Relaxed structures: Fm-3m RbF(100) on Cmc21 Bi2SiO5(100)

2 cells of RbF(100) on 1 of Bi2SiO5(100), with [010] along [001]; the film is strained by −2.2% and −5.0% in the plane and +1.7% along its normal. The learned potential PET-MAD placed the film on the substrate, for up to three pairs of terminations. DFT then relaxed up to 6 Å on each side of the interface, with the rest of the substrate held and the rest of the film rigid, and the same atoms of each slab alone.

The interface (12 Bi, 14 F, 30 O, 14 Rb and 6 Si atoms), relaxed in r2SCAN+rVV10:
76
Lattice="5.3101 0 0 0 5.467 0 0 0 56" pbc="T T F"
O 4.332 0.545 7.035
O 1.677 4.925 7.035
Bi 2.576 0.997 8.023
Bi 5.229 4.471 8.022
O 0.497 0.622 9.459
O 3.154 4.851 9.462
O 4.14 2.574 10.365
O 1.484 2.9 10.365
Si 0.269 1.761 10.577
Si 2.924 3.71 10.577
O 0.339 1.185 12.083
O 2.995 4.289 12.081
Bi 2.676 1.211 13.096
Bi 0.021 4.256 13.096
O 4.106 0.052 14.379
O 1.451 2.681 14.391
O 4.106 2.786 14.391
O 1.451 5.415 14.379
Bi 0.021 1.523 15.674
Bi 2.676 3.944 15.674
O 3.047 1.783 16.779
O 0.392 3.684 16.779
O 1.522 0.13 18.168
Si 2.939 0.979 18.168
Si 0.284 4.488 18.168
O 4.177 5.337 18.168
O 3.047 1.783 19.558
O 0.392 3.684 19.558
Bi 0.021 1.523 20.663
Bi 2.676 3.944 20.663
O 1.451 2.681 21.946
O 4.106 2.786 21.946
O 4.106 0.052 21.958
O 1.451 5.415 21.958
Bi 2.676 1.211 23.241
Bi 0.021 4.256 23.241
O 0.366 1.056 24.322
O 2.987 4.401 24.259
Si 0.269 1.791 25.748
Si 2.924 3.752 25.735
O 4.163 2.638 25.839
O 1.502 2.902 25.873
O 3.099 4.781 26.957
O 0.399 0.846 27.053
Bi 5.287 4.482 28.115
Bi 2.639 1.105 28.584
O 1.513 5.095 29.39
O 4.219 0.129 29.453
F 2.6 1.883 30.724
Rb 0.048 1.365 31.643
Rb 2.738 4.37 31.718
F 0.073 4.044 32.174
F 0.016 1.473 34.673
Rb 2.672 1.589 34.73
F 2.69 4.335 34.73
Rb 0.034 4.221 34.776
Rb 0.026 1.54 37.565
F 2.681 1.54 37.565
F 0.026 4.274 37.565
Rb 2.681 4.274 37.565
F 0.026 1.54 40.408
Rb 2.681 1.54 40.408
Rb 0.026 4.274 40.408
F 2.681 4.274 40.408
Rb 0.026 1.54 43.25
F 2.681 1.54 43.25
F 0.026 4.274 43.25
Rb 2.681 4.274 43.25
F 0.032 1.546 46.122
Rb 2.688 1.548 46.088
Rb 0.033 4.281 46.088
F 2.687 4.28 46.122
Rb 0.024 1.541 48.947
F 2.678 1.54 48.878
F 0.023 4.273 48.878
Rb 2.679 4.274 48.947

The strained slab of Fm-3m RbF(100) alone (14 F and 14 Rb atoms), relaxed in r2SCAN+rVV10:
28
Lattice="5.3101 0 0 0 5.467 0 0 0 30.24" pbc="T T F"
Rb 0.023 1.54 6.58
F 2.677 1.539 6.65
F 0.022 4.273 6.65
Rb 2.678 4.273 6.58
F 0.023 1.54 9.41
Rb 2.679 1.54 9.441
Rb 0.024 4.273 9.441
F 2.678 4.273 9.41
Rb 0.025 1.539 12.278
F 2.68 1.539 12.278
F 0.025 4.272 12.278
Rb 2.68 4.272 12.278
F 0.025 1.539 15.12
Rb 2.68 1.539 15.12
Rb 0.025 4.272 15.12
F 2.68 4.272 15.12
Rb 0.025 1.539 17.963
F 2.68 1.539 17.963
F 0.025 4.272 17.963
Rb 2.68 4.272 17.963
F 0.031 1.545 20.835
Rb 2.687 1.546 20.801
Rb 0.032 4.28 20.801
F 2.686 4.279 20.835
F 2.678 1.538 23.59
F 0.022 4.272 23.59
Rb 0.023 1.54 23.66
Rb 2.678 4.273 23.66
